Relaxed structures from a DFT study of the reaction GeH4(g) → GeH3* + H* (dissociative adsorption; GeH3 goes to the N atom and H to the Ga atom) at two bonded surface atoms (bare Ga and bare N) on clean GaN(10-10)

They can include metastable forms and reference structures, such as a clean host or a free molecule. Learned potentials proposed many of the starting structures, and made any amorphous part.

A slab (Ga48GeH20N48), relaxed in r2SCAN+rVV10 with the first 48 atoms held:
117
Lattice="12.7076 0 0 0 10.3482 0 0 0 25" pbc="T T F"
H 0 4.658 6
H 3.177 4.658 6
H 6.354 4.658 6
H 9.531 4.658 6
H 0 9.832 6
H 3.177 9.832 6
H 6.354 9.832 6
H 9.531 9.832 6
H 0 2.281 6.529
H 3.177 2.281 6.529
H 6.354 2.281 6.529
H 9.531 2.281 6.529
H 0 7.455 6.529
H 3.177 7.455 6.529
H 6.354 7.455 6.529
H 9.531 7.455 6.529
Ga 0 0 7.483
Ga 3.177 0 7.483
Ga 6.354 0 7.483
Ga 9.531 0 7.483
N 0 1.949 7.483
N 3.177 1.949 7.483
N 6.354 1.949 7.483
N 9.531 1.949 7.483
Ga 0 5.174 7.483
Ga 3.177 5.174 7.483
Ga 6.354 5.174 7.483
Ga 9.531 5.174 7.483
N 0 7.123 7.483
N 3.177 7.123 7.483
N 6.354 7.123 7.483
N 9.531 7.123 7.483
Ga 1.589 2.587 8.4
Ga 4.765 2.587 8.4
Ga 7.942 2.587 8.4
Ga 11.119 2.587 8.4
N 1.589 4.536 8.4
N 4.765 4.536 8.4
N 7.942 4.536 8.4
N 11.119 4.536 8.4
Ga 1.589 7.761 8.4
Ga 4.765 7.761 8.4
Ga 7.942 7.761 8.4
Ga 11.119 7.761 8.4
N 1.589 9.71 8.4
N 4.765 9.71 8.4
N 7.942 9.71 8.4
N 11.119 9.71 8.4
N 1.591 1.925 10.223
N 4.764 1.923 10.218
N 7.942 1.924 10.219
N 11.117 1.924 10.223
Ga 1.589 5.131 10.246
Ga 4.765 5.131 10.245
Ga 7.942 5.131 10.245
Ga 11.119 5.132 10.246
N 1.588 7.097 10.221
N 4.764 7.097 10.22
N 7.944 7.097 10.22
N 11.119 7.097 10.221
Ga 1.589 10.308 10.247
Ga 4.764 10.309 10.244
Ga 7.943 10.309 10.244
Ga 11.119 10.308 10.247
Ga 0 2.586 11.107
Ga 3.183 2.586 11.115
Ga 6.352 2.587 11.11
Ga 9.526 2.586 11.112
Ga 0 7.76 11.106
Ga 3.177 7.76 11.106
Ga 6.354 7.757 11.103
Ga 9.531 7.761 11.106
N 0 4.522 11.164
N 3.177 4.521 11.164
N 6.354 4.523 11.16
N 9.531 4.521 11.164
N 0 9.696 11.166
N 3.178 9.696 11.166
N 6.354 9.692 11.157
N 9.53 9.697 11.166
N -0.001 1.904 12.999
N 3.182 1.905 13.005
N 6.352 1.907 12.975
N 9.525 1.905 13.005
N 0 7.078 12.997
N 3.177 7.077 12.996
N 6.355 7.077 12.992
N 9.53 7.078 12.997
Ga 0.001 5.131 13.087
Ga 3.184 5.127 13.087
Ga 6.352 5.127 13.082
Ga 9.526 5.129 13.087
Ga 0 10.306 13.09
Ga 3.179 10.308 13.09
Ga 6.354 10.309 13.067
Ga 9.529 10.307 13.091
Ga 1.591 2.725 13.633
Ga 11.117 2.726 13.634
Ga 1.59 7.898 13.633
Ga 4.767 7.898 13.628
Ga 7.94 7.9 13.63
Ga 11.119 7.898 13.634
Ga 4.773 2.711 13.687
Ga 7.932 2.716 13.661
N 1.59 4.516 13.892
N 4.768 4.518 13.896
N 7.939 4.516 13.894
N 11.118 4.516 13.893
N 1.59 9.689 13.897
N 4.772 9.689 13.896
N 7.936 9.691 13.897
N 11.118 9.689 13.896
H 4.961 1.923 15.638
H 7.42 1.945 15.789
Ge 6.149 1.565 16.565
H 6.121 0.082 16.857
H 6.041 2.446 17.798

A slab (Ga48GeH20N48), relaxed in r2SCAN+rVV10 with the first 48 atoms held:
117
Lattice="12.7076 0 0 0 10.3482 0 0 0 25" pbc="T T F"
H 0 4.658 6
H 3.177 4.658 6
H 6.354 4.658 6
H 9.531 4.658 6
H 0 9.832 6
H 3.177 9.832 6
H 6.354 9.832 6
H 9.531 9.832 6
H 0 2.281 6.529
H 3.177 2.281 6.529
H 6.354 2.281 6.529
H 9.531 2.281 6.529
H 0 7.455 6.529
H 3.177 7.455 6.529
H 6.354 7.455 6.529
H 9.531 7.455 6.529
Ga 0 0 7.483
Ga 3.177 0 7.483
Ga 6.354 0 7.483
Ga 9.531 0 7.483
N 0 1.949 7.483
N 3.177 1.949 7.483
N 6.354 1.949 7.483
N 9.531 1.949 7.483
Ga 0 5.174 7.483
Ga 3.177 5.174 7.483
Ga 6.354 5.174 7.483
Ga 9.531 5.174 7.483
N 0 7.123 7.483
N 3.177 7.123 7.483
N 6.354 7.123 7.483
N 9.531 7.123 7.483
Ga 1.589 2.587 8.4
Ga 4.765 2.587 8.4
Ga 7.942 2.587 8.4
Ga 11.119 2.587 8.4
N 1.589 4.536 8.4
N 4.765 4.536 8.4
N 7.942 4.536 8.4
N 11.119 4.536 8.4
Ga 1.589 7.761 8.4
Ga 4.765 7.761 8.4
Ga 7.942 7.761 8.4
Ga 11.119 7.761 8.4
N 1.589 9.71 8.4
N 4.765 9.71 8.4
N 7.942 9.71 8.4
N 11.119 9.71 8.4
N 1.591 1.925 10.223
N 4.764 1.923 10.218
N 7.941 1.924 10.219
N 11.118 1.924 10.223
Ga 1.589 5.131 10.246
Ga 4.765 5.132 10.245
Ga 7.942 5.131 10.246
Ga 11.118 5.132 10.246
N 1.588 7.097 10.221
N 4.764 7.097 10.22
N 7.944 7.097 10.22
N 11.119 7.097 10.221
Ga 1.589 10.309 10.247
Ga 4.764 10.309 10.244
Ga 7.943 10.31 10.244
Ga 11.119 10.308 10.247
Ga 0.001 2.586 11.108
Ga 3.183 2.586 11.116
Ga 6.35 2.587 11.11
Ga 9.526 2.586 11.11
Ga 0 7.761 11.106
Ga 3.177 7.761 11.107
Ga 6.354 7.757 11.102
Ga 9.531 7.761 11.105
N 0 4.522 11.165
N 3.177 4.522 11.164
N 6.354 4.524 11.16
N 9.531 4.521 11.164
N 0 9.696 11.166
N 3.178 9.697 11.166
N 6.354 9.693 11.157
N 9.53 9.696 11.166
N -0.001 1.904 12.998
N 3.182 1.906 13.005
N 6.35 1.907 12.975
N 9.526 1.904 13.005
N 0 7.078 12.997
N 3.177 7.078 12.996
N 6.354 7.077 12.993
N 9.53 7.078 12.998
Ga 0.001 5.131 13.087
Ga 3.185 5.127 13.087
Ga 6.351 5.127 13.083
Ga 9.526 5.129 13.09
Ga 0 10.306 13.089
Ga 3.179 10.309 13.09
Ga 6.354 10.309 13.067
Ga 9.529 10.307 13.091
Ga 1.591 2.725 13.632
Ga 11.117 2.726 13.634
Ga 1.589 7.899 13.633
Ga 4.767 7.898 13.628
Ga 7.94 7.9 13.629
Ga 11.118 7.899 13.634
Ga 4.772 2.71 13.695
Ga 7.931 2.716 13.654
N 1.591 4.516 13.892
N 4.768 4.518 13.897
N 7.939 4.514 13.894
N 11.118 4.517 13.894
N 1.59 9.689 13.898
N 4.772 9.69 13.896
N 7.936 9.691 13.897
N 11.118 9.689 13.897
H 4.903 1.93 15.604
H 7.359 1.904 15.821
Ge 6.064 1.552 16.563
H 5.99 0.072 16.861
H 5.927 2.439 17.788

A slab (Ga48GeH20N48), relaxed in r2SCAN+rVV10 with the first 48 atoms held:
117
Lattice="12.7076 0 0 0 10.3482 0 0 0 25" pbc="T T F"
H 0 4.658 6
H 3.177 4.658 6
H 6.354 4.658 6
H 9.531 4.658 6
H 0 9.832 6
H 3.177 9.832 6
H 6.354 9.832 6
H 9.531 9.832 6
H 0 2.281 6.529
H 3.177 2.281 6.529
H 6.354 2.281 6.529
H 9.531 2.281 6.529
H 0 7.455 6.529
H 3.177 7.455 6.529
H 6.354 7.455 6.529
H 9.531 7.455 6.529
Ga 0 0 7.483
Ga 3.177 0 7.483
Ga 6.354 0 7.483
Ga 9.531 0 7.483
N 0 1.949 7.483
N 3.177 1.949 7.483
N 6.354 1.949 7.483
N 9.531 1.949 7.483
Ga 0 5.174 7.483
Ga 3.177 5.174 7.483
Ga 6.354 5.174 7.483
Ga 9.531 5.174 7.483
N 0 7.123 7.483
N 3.177 7.123 7.483
N 6.354 7.123 7.483
N 9.531 7.123 7.483
Ga 1.589 2.587 8.4
Ga 4.765 2.587 8.4
Ga 7.942 2.587 8.4
Ga 11.119 2.587 8.4
N 1.589 4.536 8.4
N 4.765 4.536 8.4
N 7.942 4.536 8.4
N 11.119 4.536 8.4
Ga 1.589 7.761 8.4
Ga 4.765 7.761 8.4
Ga 7.942 7.761 8.4
Ga 11.119 7.761 8.4
N 1.589 9.71 8.4
N 4.765 9.71 8.4
N 7.942 9.71 8.4
N 11.119 9.71 8.4
N 1.597 1.931 10.223
N 4.765 1.922 10.211
N 7.934 1.931 10.223
N 11.119 1.925 10.222
Ga 1.587 5.128 10.244
Ga 4.765 5.139 10.232
Ga 7.943 5.128 10.244
Ga 11.119 5.131 10.25
N 1.589 7.094 10.221
N 4.765 7.1 10.221
N 7.942 7.093 10.221
N 11.119 7.096 10.222
Ga 1.588 10.316 10.244
Ga 4.765 10.311 10.243
Ga 7.943 10.315 10.244
Ga 11.119 10.308 10.246
Ga 0.005 2.583 11.109
Ga 3.201 2.57 11.139
Ga 6.33 2.57 11.139
Ga 9.526 2.584 11.109
Ga 0 7.761 11.108
Ga 3.174 7.769 11.101
Ga 6.357 7.769 11.1
Ga 9.531 7.761 11.108
N 0.003 4.522 11.169
N 3.19 4.517 11.16
N 6.34 4.517 11.16
N 9.528 4.521 11.169
N 0.001 9.696 11.162
N 3.175 9.699 11.158
N 6.355 9.699 11.158
N 9.53 9.696 11.161
N 0.001 1.906 13
N 3.2 1.928 12.991
N 6.331 1.928 12.99
N 9.531 1.905 13.001
Ga 3.142 5.122 13.024
Ga 6.389 5.122 13.024
N 0.002 7.076 13
N 3.177 7.068 12.995
N 6.353 7.068 12.995
N 9.528 7.075 13
Ga 0.002 5.128 13.095
Ga 9.529 5.128 13.097
Ga -0.001 10.307 13.087
Ga 3.171 10.333 13.078
Ga 6.359 10.333 13.078
Ga 9.531 10.307 13.086
Ga 1.605 2.709 13.632
Ga 7.926 2.708 13.631
Ga 11.12 2.722 13.639
Ga 1.591 7.903 13.633
Ga 4.765 7.916 13.601
Ga 7.939 7.903 13.633
Ga 11.119 7.896 13.637
N 1.598 4.508 13.897
N 4.765 4.492 13.868
N 7.933 4.506 13.896
N 11.12 4.514 13.898
N 1.591 9.692 13.884
N 4.765 9.695 13.863
N 7.939 9.691 13.884
N 11.119 9.687 13.888
Ga 4.766 2.515 14.039
H 4.765 4.818 14.835
Ge 4.778 1.781 16.33
H 6.002 0.917 16.633
H 3.531 0.963 16.663
H 4.814 2.961 17.312

A slab (Ga48GeH20N48), relaxed in r2SCAN+rVV10 with the first 48 atoms held:
117
Lattice="12.7076 0 0 0 10.3482 0 0 0 25" pbc="T T F"
H 0 4.658 6
H 3.177 4.658 6
H 6.354 4.658 6
H 9.531 4.658 6
H 0 9.832 6
H 3.177 9.832 6
H 6.354 9.832 6
H 9.531 9.832 6
H 0 2.281 6.529
H 3.177 2.281 6.529
H 6.354 2.281 6.529
H 9.531 2.281 6.529
H 0 7.455 6.529
H 3.177 7.455 6.529
H 6.354 7.455 6.529
H 9.531 7.455 6.529
Ga 0 0 7.483
Ga 3.177 0 7.483
Ga 6.354 0 7.483
Ga 9.531 0 7.483
N 0 1.949 7.483
N 3.177 1.949 7.483
N 6.354 1.949 7.483
N 9.531 1.949 7.483
Ga 0 5.174 7.483
Ga 3.177 5.174 7.483
Ga 6.354 5.174 7.483
Ga 9.531 5.174 7.483
N 0 7.123 7.483
N 3.177 7.123 7.483
N 6.354 7.123 7.483
N 9.531 7.123 7.483
Ga 1.589 2.587 8.4
Ga 4.765 2.587 8.4
Ga 7.942 2.587 8.4
Ga 11.119 2.587 8.4
N 1.589 4.536 8.4
N 4.765 4.536 8.4
N 7.942 4.536 8.4
N 11.119 4.536 8.4
Ga 1.589 7.761 8.4
Ga 4.765 7.761 8.4
Ga 7.942 7.761 8.4
Ga 11.119 7.761 8.4
N 1.589 9.71 8.4
N 4.765 9.71 8.4
N 7.942 9.71 8.4
N 11.119 9.71 8.4
N 1.597 1.931 10.223
N 4.765 1.922 10.211
N 7.934 1.931 10.223
N 11.119 1.925 10.222
Ga 1.587 5.128 10.244
Ga 4.766 5.139 10.232
Ga 7.943 5.128 10.244
Ga 11.119 5.131 10.249
N 1.589 7.094 10.221
N 4.765 7.1 10.221
N 7.942 7.094 10.221
N 11.119 7.096 10.222
Ga 1.588 10.315 10.244
Ga 4.766 10.311 10.243
Ga 7.943 10.316 10.244
Ga 11.119 10.308 10.246
Ga 0.005 2.583 11.108
Ga 3.2 2.57 11.139
Ga 6.33 2.57 11.14
Ga 9.526 2.583 11.109
Ga 0 7.761 11.108
Ga 3.174 7.769 11.1
Ga 6.357 7.769 11.1
Ga 9.531 7.761 11.108
N 0.003 4.521 11.169
N 3.191 4.517 11.16
N 6.34 4.517 11.16
N 9.528 4.521 11.168
N 0 9.696 11.161
N 3.176 9.699 11.158
N 6.356 9.699 11.159
N 9.53 9.696 11.162
N 0 1.905 13
N 3.2 1.928 12.989
N 6.331 1.928 12.992
N 9.53 1.905 13.001
Ga 3.142 5.121 13.024
Ga 6.389 5.122 13.024
N 0.003 7.075 12.999
N 3.178 7.067 12.995
N 6.353 7.068 12.995
N 9.528 7.076 13
Ga 0.001 5.127 13.096
Ga 9.53 5.128 13.096
Ga 0 10.307 13.087
Ga 3.171 10.333 13.078
Ga 6.359 10.333 13.079
Ga 9.531 10.307 13.086
Ga 1.605 2.708 13.631
Ga 7.926 2.709 13.632
Ga 11.119 2.722 13.639
Ga 1.591 7.902 13.633
Ga 4.765 7.915 13.602
Ga 7.94 7.903 13.632
Ga 11.12 7.896 13.637
N 1.598 4.507 13.896
N 4.766 4.492 13.868
N 7.934 4.508 13.896
N 11.119 4.513 13.898
N 1.592 9.691 13.884
N 4.764 9.695 13.862
N 7.939 9.691 13.884
N 11.119 9.686 13.888
Ga 4.766 2.515 14.039
H 4.765 4.818 14.835
Ge 4.707 1.774 16.329
H 3.434 0.968 16.59
H 5.901 0.895 16.692
H 4.699 2.944 17.322
